Relaxed structures from a DFT study of N on O's site next to N on O's site in ZrO2 (P21/c); at a 3-fold site of O

They can include metastable forms, forms that only their symmetry keeps from distorting, and reference structures, such as a clean host or a free molecule. Many lattices were held, and may come from another functional. Learned potentials proposed many of the starting structures, and made any amorphous part.

A supercell with the defect (2 N, 46 O and 24 Zr atoms, charge +3, net moment 1 μB), relaxed in r2SCAN:
72
Lattice="-6.0151 5.2249 5.2704 -6.0151 -5.2249 5.2704 3.43 0 10.5114" pbc="T T T"
O -3.452 0.895 3.442
Zr -1.776 -0.228 3.742
Zr -4.698 -2.829 4.169
Zr -4.661 2.369 4.188
O -2.975 -1.75 4.464
O -1.149 1.282 5.179
O -5.776 3.939 5.345
O -5.777 -1.291 5.406
O -0.683 -1.28 5.373
O -3.945 1.757 6.11
O -3.938 -3.544 6.164
Zr -2.252 -2.361 6.377
Zr -2.209 2.81 6.389
Zr -5.133 0.219 6.803
Zr 0.015 0.202 6.799
O -3.407 -0.847 7.096
O -6.461 -3.92 7.837
O -6.739 1.317 7.791
O -1.549 1.343 7.812
O -6.244 -1.34 8.03
O -1.074 -1.323 8.003
O -6.21 3.841 7.975
O 0.791 0.824 8.693
O -9.538 0.876 8.706
O -4.357 0.965 8.725
Zr 2.536 -0.221 8.94
Zr -7.835 -0.234 8.992
Zr -2.649 -0.207 9.004
Zr -5.714 2.343 9.396
N -4.526 -4.952 9.469
Zr -5.621 -2.734 9.52
O -3.785 -1.871 9.621
N -4.291 4.374 9.709
O -8.998 -1.7 9.805
O -7.13 1.252 10.409
O -1.982 1.278 10.434
O -6.626 -1.268 10.628
O -1.488 -1.265 10.623
O -4.737 1.842 11.225
O 0.392 1.702 11.326
O -4.835 -3.415 11.412
Zr -3.039 -2.416 11.621
Zr -2.978 2.762 11.738
Zr -11.167 0.12 11.944
Zr -5.855 0.26 11.993
Zr -0.803 0.186 12.051
O 0.924 -0.88 12.336
O -4.158 -0.802 12.257
O -4.229 4.328 12.295
O -9.398 -0.867 12.534
O -2.402 -3.895 13.014
O -7.498 1.363 13.014
O -2.374 1.332 13.073
O -6.927 -1.363 13.223
O -1.911 -1.358 13.28
O -1.889 3.861 13.259
O -5.217 0.875 13.927
Zr -8.269 -0.164 14.169
Zr -3.488 -0.235 14.272
Zr -6.358 -2.896 14.7
Zr -6.368 2.455 14.68
O -4.667 -1.749 14.979
O -4.647 3.476 14.954
O -2.833 -3.983 15.654
O -2.821 1.248 15.674
O -7.934 1.267 15.656
O -7.609 -1.32 15.835
O -5.648 1.728 16.589
Zr -3.897 -2.411 16.897
Zr -3.941 2.802 16.872
Zr -6.831 0.216 17.318
O -5.145 -0.928 17.609

A supercell with the defect (2 N, 46 O and 24 Zr atoms, charge +3, net moment 1 μB), relaxed in HSE06:
72
Lattice="-6.0151 5.2249 5.2704 -6.0151 -5.2249 5.2704 3.43 0 10.5114" pbc="T T T"
O -3.436 0.914 3.421
Zr -1.777 -0.231 3.739
Zr -4.694 -2.827 4.169
Zr -4.654 2.368 4.19
O -2.985 -1.731 4.483
O -1.14 1.285 5.175
O -5.785 3.938 5.35
O -5.79 -1.291 5.413
O -0.688 -1.28 5.374
O -3.928 -3.554 6.143
O -3.932 1.739 6.091
Zr -2.253 -2.356 6.373
Zr -2.214 2.813 6.387
Zr -5.127 0.22 6.807
Zr 0.02 0.208 6.803
O -3.416 -0.865 7.116
O -6.439 -3.918 7.832
O -6.728 1.314 7.785
O -1.54 1.344 7.809
O -6.26 -1.339 8.035
O -1.083 -1.321 8.008
O -6.221 3.84 7.977
O 0.802 0.843 8.674
O -9.528 0.895 8.686
O -4.351 0.975 8.706
Zr 2.53 -0.223 8.936
Zr -7.842 -0.237 8.989
Zr -2.65 -0.207 9.004
Zr -5.714 2.336 9.392
N -4.516 -4.954 9.458
Zr -5.628 -2.728 9.53
O -3.802 -1.844 9.648
N -4.292 4.377 9.688
O -9.009 -1.684 9.821
O -7.118 1.251 10.402
O -1.967 1.277 10.433
O -6.637 -1.27 10.634
O -1.499 -1.267 10.63
O -4.726 1.831 11.205
O 0.408 1.68 11.304
O -4.828 -3.427 11.397
Zr -3.047 -2.411 11.621
Zr -2.979 2.758 11.744
Zr -11.165 0.124 11.933
Zr -5.85 0.266 11.997
Zr -0.796 0.185 12.053
O -4.174 -0.818 12.283
O -4.238 4.311 12.31
O 0.911 -0.902 12.358
O -9.398 -0.867 12.535
O -2.393 -3.895 13.005
O -7.492 1.36 13.01
O -2.36 1.33 13.068
O -6.935 -1.36 13.229
O -1.924 -1.356 13.288
O -1.902 3.861 13.264
O -5.2 0.903 13.904
Zr -8.266 -0.165 14.164
Zr -3.492 -0.233 14.272
Zr -6.354 -2.897 14.702
Zr -6.365 2.458 14.684
O -4.682 -1.727 15.001
O -4.662 3.499 14.978
O -2.819 -3.982 15.645
O -7.92 1.268 15.647
O -2.807 1.251 15.668
O -7.629 -1.322 15.836
O -5.634 1.708 16.567
Zr -3.904 -2.405 16.895
Zr -3.943 2.803 16.869
Zr -6.83 0.222 17.319
O -5.162 -0.946 17.63

A supercell with the defect (2 N, 46 O and 24 Zr atoms, charge +3, net moment 1 μB), relaxed in PBEsol:
72
Lattice="-6.0151 5.2249 5.2704 -6.0151 -5.2249 5.2704 3.43 0 10.5114" pbc="T T T"
O -3.444 0.9 3.435
Zr -1.774 -0.235 3.741
Zr -4.7 -2.839 4.167
Zr -4.659 2.36 4.19
O -2.98 -1.744 4.47
O -1.149 1.28 5.182
O -5.781 3.939 5.344
O -5.78 -1.291 5.406
O -0.682 -1.281 5.371
O -3.933 -3.551 6.147
O -3.938 1.751 6.105
Zr -2.254 -2.356 6.374
Zr -2.207 2.82 6.393
Zr -5.136 0.227 6.805
Zr 0.01 0.207 6.799
O -3.417 -0.857 7.105
O -6.458 -3.917 7.835
O -6.737 1.319 7.789
O -1.547 1.343 7.811
O -6.246 -1.341 8.031
O -1.079 -1.325 8.002
O -6.212 3.844 7.974
O 0.799 0.831 8.682
O -9.527 0.883 8.697
O -4.353 0.969 8.715
Zr 2.537 -0.23 8.936
Zr -7.83 -0.242 8.994
Zr -2.648 -0.213 9.003
Zr -5.711 2.34 9.394
N -4.527 -4.928 9.469
Zr -5.622 -2.742 9.528
O -3.793 -1.853 9.64
N -4.304 4.386 9.702
O -9.002 -1.696 9.812
O -7.124 1.251 10.409
O -1.975 1.276 10.435
O -6.629 -1.27 10.633
O -1.489 -1.265 10.624
O -4.726 1.834 11.215
O 0.401 1.694 11.318
O -4.823 -3.428 11.405
Zr -3.033 -2.408 11.622
Zr -2.972 2.765 11.738
Zr -11.175 0.127 11.941
Zr -5.854 0.27 11.995
Zr -0.802 0.193 12.051
O 0.917 -0.889 12.345
O -4.17 -0.816 12.275
O -4.234 4.319 12.295
O -9.405 -0.864 12.536
O -2.396 -3.896 13.013
O -7.496 1.362 13.013
O -2.368 1.33 13.072
O -6.933 -1.366 13.225
O -1.914 -1.36 13.281
O -1.89 3.858 13.262
O -5.207 0.885 13.919
Zr -8.273 -0.168 14.169
Zr -3.485 -0.243 14.272
Zr -6.36 -2.903 14.7
Zr -6.371 2.446 14.681
O -4.677 -1.74 14.991
O -4.656 3.483 14.961
O -2.833 -3.985 15.65
O -2.816 1.248 15.673
O -7.931 1.266 15.657
O -7.615 -1.321 15.838
O -5.641 1.719 16.579
Zr -3.895 -2.401 16.897
Zr -3.94 2.809 16.869
Zr -6.829 0.221 17.32
O -5.151 -0.936 17.619

A supercell with the defect (2 N, 46 O and 24 Zr atoms, charge +3, net moment 1 μB), relaxed in RPBE:
72
Lattice="-6.0151 5.2249 5.2704 -6.0151 -5.2249 5.2704 3.43 0 10.5114" pbc="T T T"
O -3.471 0.868 3.467
Zr -1.775 -0.229 3.74
Zr -4.702 -2.833 4.168
Zr -4.666 2.365 4.189
O -2.96 -1.775 4.437
O -1.159 1.276 5.182
O -5.766 3.944 5.339
O -5.765 -1.288 5.402
O -0.676 -1.278 5.373
O -3.962 1.779 6.132
O -3.951 -3.528 6.184
Zr -2.254 -2.359 6.375
Zr -2.208 2.812 6.388
Zr -5.138 0.223 6.805
Zr 0.009 0.202 6.803
O -3.397 -0.826 7.074
O -6.471 -3.92 7.843
O -6.752 1.32 7.795
O -1.562 1.345 7.816
O -6.23 -1.344 8.026
O -1.067 -1.327 8
O -6.198 3.838 7.972
O -9.554 0.85 8.731
O 0.772 0.795 8.724
O -4.364 0.955 8.747
Zr 2.538 -0.225 8.943
Zr -7.831 -0.237 8.992
Zr -2.65 -0.212 9.006
Zr -5.716 2.343 9.4
N -4.515 -4.935 9.471
Zr -5.616 -2.741 9.52
O -3.77 -1.897 9.596
N -4.289 4.376 9.703
O -8.982 -1.727 9.779
O -7.141 1.25 10.413
O -1.997 1.278 10.436
O -6.616 -1.263 10.625
O -1.479 -1.261 10.618
O -4.748 1.857 11.246
O -4.844 -3.401 11.436
O 0.371 1.734 11.356
Zr -3.034 -2.417 11.62
Zr -2.977 2.769 11.737
Zr -11.17 0.124 11.947
Zr -0.809 0.19 12.05
Zr -5.854 0.261 11.992
O -4.145 -0.786 12.234
O 0.945 -0.845 12.304
O -4.221 4.344 12.281
O -9.394 -0.857 12.521
O -2.414 -3.893 13.02
O -7.506 1.369 13.013
O -2.389 1.335 13.079
O -6.92 -1.372 13.217
O -1.9 -1.362 13.273
O -1.875 3.859 13.255
O -5.239 0.842 13.956
Zr -8.266 -0.165 14.165
Zr -3.487 -0.241 14.273
Zr -6.361 -2.897 14.7
Zr -6.371 2.453 14.68
O -4.627 3.441 14.926
O -4.65 -1.778 14.954
O -2.849 -3.984 15.661
O -2.835 1.243 15.68
O -7.945 1.264 15.662
O -7.6 -1.319 15.832
O -5.669 1.76 16.619
Zr -3.894 -2.411 16.898
Zr -3.939 2.806 16.872
Zr -6.833 0.217 17.317
O -5.127 -0.901 17.58
